Relaxed structures: P4/nmm LaOF(001) on P4/nmm LaOCl(001)

1 cell of LaOF(001) on 1 of LaOCl(001), with [010] along [100]; the film is strained by +1.0% and +1.0% in the plane and −0.7% along its normal. The learned potential PET-MAD placed the film on the substrate, for up to three pairs of terminations. DFT then relaxed up to 6 Å on each side of the interface, with the rest of the substrate held and the rest of the film rigid, and the same atoms of each slab alone.

The interface (6 Cl, 8 F, 14 La and 14 O atoms), relaxed in r2SCAN+rVV10:
42
Lattice="4.0991 0 0 0 4.0991 0 0 0 56" pbc="T T F"
Cl 2.048 0.003 6.644
La 0.003 2.049 8.057
O 0.005 0.001 9.272
O 2.054 2.05 9.269
La 2.052 0.002 10.479
Cl 0 2.05 11.832
Cl 2.05 0 13.635
La 0 2.05 14.966
O 0 0 16.178
O 2.05 2.05 16.178
La 2.05 0 17.39
Cl 0 2.05 18.721
Cl 2.05 0 20.524
La 0.002 2.046 21.858
O 2.052 2.046 23.072
O 0.002 4.096 23.079
La 2.052 4.096 24.284
Cl 0.003 2.041 25.723
F 2.053 4.092 26.741
La 0.004 4.081 28.184
O 0.004 2.031 29.35
O 2.053 4.08 29.5
La 2.053 2.03 30.672
F 0.005 2.029 32.31
F 2.054 4.079 32.312
La 0.004 4.079 33.947
O 0.005 2.029 35.191
O 2.054 4.079 35.189
La 2.054 2.03 36.432
F 0.005 2.029 38.067
F 2.054 4.079 38.069
La 0.004 4.079 39.705
O 0.005 2.029 40.948
O 2.054 4.079 40.946
La 2.054 2.03 42.189
F 0.005 2.029 43.824
F 2.054 4.079 43.827
La 0.001 4.077 45.479
O 0.009 2.03 46.602
O 2.057 4.08 46.848
La 2.051 2.029 47.984
F 0.007 2.034 49.333

The strained slab of P4/nmm LaOF(001) alone (8 F, 8 La and 8 O atoms), relaxed in r2SCAN+rVV10:
24
Lattice="4.0991 0 0 0 4.0991 0 0 0 35.84" pbc="T T F"
F 2.058 4.079 6.676
La 0.007 4.072 8.01
O 0.009 2.023 9.135
O 2.059 4.072 9.394
La 2.057 2.022 10.521
F 0.007 2.021 12.162
F 2.056 4.072 12.164
La 0.007 4.071 13.799
O 0.007 2.021 15.043
O 2.056 4.072 15.04
La 2.057 2.022 16.284
F 0.007 2.021 17.919
F 2.056 4.072 17.921
La 0.007 4.071 19.556
O 0.007 2.021 20.8
O 2.056 4.072 20.798
La 2.057 2.022 22.041
F 0.007 2.021 23.676
F 2.056 4.072 23.678
La 0.004 4.07 25.33
O 0.012 2.023 26.453
O 2.06 4.073 26.699
La 2.054 2.022 27.836
F 0.009 2.027 29.184
